Relaxed crystal structures

CaLaAlO4 (Cmcm), relaxed in r2SCAN:
{"group": "Cmcm", "cell": {"a": 5.248, "b": 12.242, "c": 5.262}, "sites": [["Al", "4c", 0, 0.2472, 0.25], ["La", "4c", 0, 0.6085, 0.25], ["Ca", "4c", 0, 0.8926, 0.25], ["O", "4c", 0, 0.4138, 0.25], ["O", "4c", 0, 0.0853, 0.25], ["O", "8d", 0.25, 0.25, 0]]}
